Relaxed surfaces of TaVRe2 (Fm-3m)

Miller indices refer to the conventional cell with roughly a = 6.2 Å. A slab's termination, or an adsorbate's site, needn't be the most stable one. Unless it was free, the lattice is the bulk crystal's, which may come from another functional.

A (110) slab (14 Re, 7 Ta and 7 V atoms), relaxed in r2SCAN:
28
Lattice="4.3998 0 0 0 6.2222 0 0 0 28.0994" pbc="T T F"
Ta 0 0 7.412
Re 2.2 1.581 7.559
V 0 3.111 7.58
Re 2.2 4.641 7.559
V 2.2 0 9.598
Re 0 1.539 9.644
Re 0 4.683 9.644
Ta 2.2 3.111 9.669
Ta 0 0 11.845
Re 2.2 1.553 11.855
V 0 3.111 11.866
Re 2.2 4.67 11.855
V 2.2 0 14.05
Re 0 1.553 14.05
Ta 2.2 3.111 14.05
Re 0 4.67 14.05
Re 2.2 1.553 16.245
V 0 3.111 16.233
Re 2.2 4.67 16.245
Ta 0 0 16.254
Ta 2.2 3.111 18.43
V 2.2 0 18.502
Re 0 1.539 18.455
Re 0 4.683 18.455
Re 2.2 1.581 20.54
V 0 3.111 20.52
Re 2.2 4.641 20.54
Ta 0 0 20.687

A (331) slab (32 Re, 16 Ta and 16 V atoms), relaxed in r2SCAN:
64
Lattice="4.3998 0 0 0 19.1782 0 0 0 26.3198" pbc="T T F"
V 0 2.874 7.693
Re 2.2 1.47 7.97
Re 0 10.9 8.039
Ta 2.2 9.458 8.211
Ta 0 19.08 8.158
Re 2.2 17.637 8.636
Re 0 7.953 8.656
V 2.2 6.555 8.982
V 0 16.157 9.034
Re 0 5.037 9.244
Re 2.2 14.696 9.344
Ta 2.2 3.582 9.509
Ta 0 13.134 9.547
Re 0 1.999 9.938
Re 2.2 11.612 9.909
V 0 10.088 10.225
V 2.2 0.514 10.266
Re 2.2 8.584 10.661
Re 0 18.187 10.671
Ta 0 7.06 11.053
Ta 2.2 16.674 11.051
Re 2.2 5.555 11.375
Re 0 15.142 11.391
V 0 4.046 11.7
V 2.2 13.652 11.685
Re 2.2 2.548 12.061
Re 0 12.145 12.052
Ta 2.2 10.627 12.415
Ta 0 1.032 12.458
Re 0 9.094 12.806
Re 2.2 18.697 12.801
V 0 17.153 13.146
V 2.2 7.577 13.174
Re 0 6.032 13.519
Re 2.2 15.636 13.514
Ta 2.2 4.52 13.862
Ta 0 14.103 13.905
Re 0 3.003 14.259
Re 2.2 12.585 14.268
V 2.2 1.506 14.619
V 0 11.078 14.635
Re 2.2 9.588 14.929
Re 0 19.175 14.945
Ta 0 8.056 15.269
Ta 2.2 17.67 15.267
Re 2.2 6.543 15.649
Re 0 16.146 15.659
V 0 5.038 16.054
V 2.2 14.642 16.095
Re 2.2 3.553 16.382
Re 0 13.117 16.411
Ta 0 1.969 16.811
Ta 2.2 11.596 16.773
Re 0 10.033 16.976
Re 2.2 0.515 17.076
V 2.2 8.572 17.286
V 0 18.175 17.338
Re 0 7.092 17.684
Re 2.2 16.777 17.664
Ta 0 15.272 18.109
Ta 2.2 5.65 18.162
Re 2.2 13.83 18.28
Re 0 4.081 18.35
V 2.2 2.677 18.627

A (111) slab (8 Re, 4 Ta and 4 V atoms), relaxed in r2SCAN with the first 6 atoms held:
16
Lattice="4.3998 0 0 -2.1999 3.8103 0 0 0 28.3716" pbc="T T F"
Re 0 0 11.941
Ta 0 2.54 12.839
Re 2.2 1.27 13.737
V 0 0 14.635
Re 0 2.54 15.533
Ta 2.2 1.27 16.431
V 0 2.54 7.732
Re 2.2 1.27 8.438
Ta 0 0 9.163
Re 0 2.54 10.152
V 2.2 1.27 11.017
Re 0 0 17.35
V 0 2.54 18.274
Re 2.2 1.27 19.152
Ta 0 0 19.984
Re 0 2.54 20.623

A (211) slab (18 Re, 9 Ta and 9 V atoms), relaxed in r2SCAN:
36
Lattice="4.3998 0 0 0 10.7772 0 0 0 25.0609" pbc="T T F"
Ta 2.2 3.712 7.499
Re 2.2 6.319 7.638
Re 2.2 1.013 7.666
V 2.2 9.011 7.68
Ta 0 -0.001 8.671
Re 0 2.763 8.698
V 0 5.411 8.706
Re 0 8.086 8.713
V 2.2 1.76 9.931
Re 2.2 4.462 9.976
Ta 2.2 7.156 10.013
Re 2.2 9.85 9.987
Re 0 0.871 11.229
Ta 0 3.569 11.24
Re 0 6.268 11.269
V 0 8.967 11.256
Ta 2.2 0 12.53
Re 2.2 2.69 12.526
V 2.2 5.389 12.53
Re 2.2 8.087 12.535
V 0 1.81 13.805
Re 0 4.51 13.792
Ta 0 7.208 13.821
Re 0 9.906 13.832
Ta 2.2 3.621 15.048
Re 2.2 0.928 15.073
Re 2.2 6.315 15.085
V 2.2 9.017 15.13
Re 0 2.691 16.347
Ta 0 0.001 16.39
V 0 5.366 16.355
Re 0 8.014 16.362
V 2.2 1.766 17.381
Re 2.2 4.458 17.423
Re 2.2 9.764 17.394
Ta 2.2 7.066 17.562

A (221) slab (20 Re, 10 Ta and 10 V atoms), relaxed in r2SCAN:
40
Lattice="4.3998 0 0 0 13.1994 0 0 0 25.2704" pbc="T T F"
Re 2.2 1.26 7.723
Ta 0 13.052 8.041
V 2.2 6.513 8.235
Re 0 5.132 8.633
Re 2.2 11.622 8.654
Ta 2.2 3.609 8.991
V 0 10.276 9.12
Re 0 2.175 9.492
Re 2.2 8.813 9.529
Ta 0 7.397 9.931
V 2.2 0.694 9.986
Re 2.2 5.872 10.548
Re 0 12.476 10.58
V 0 4.435 11.016
Ta 2.2 11.01 11.135
Re 2.2 2.947 11.567
Re 0 9.546 11.587
V 2.2 8.055 12.045
Ta 0 1.485 12.097
Re 0 6.599 12.573
Re 2.2 0 12.697
Ta 2.2 5.115 13.173
V 0 11.745 13.225
Re 0 3.652 13.704
Re 2.2 10.253 13.684
Ta 0 8.789 14.135
V 2.2 2.165 14.254
Re 0 0.727 14.722
Re 2.2 7.323 14.691
V 0 5.906 15.284
Ta 2.2 12.402 15.34
Re 0 10.986 15.742
Re 2.2 4.425 15.778
V 2.2 9.523 16.151
Ta 0 2.991 16.279
Re 2.2 1.468 16.637
Re 0 8.177 16.617
V 0 0.086 17.036
Ta 2.2 6.747 17.229
Re 0 5.34 17.548
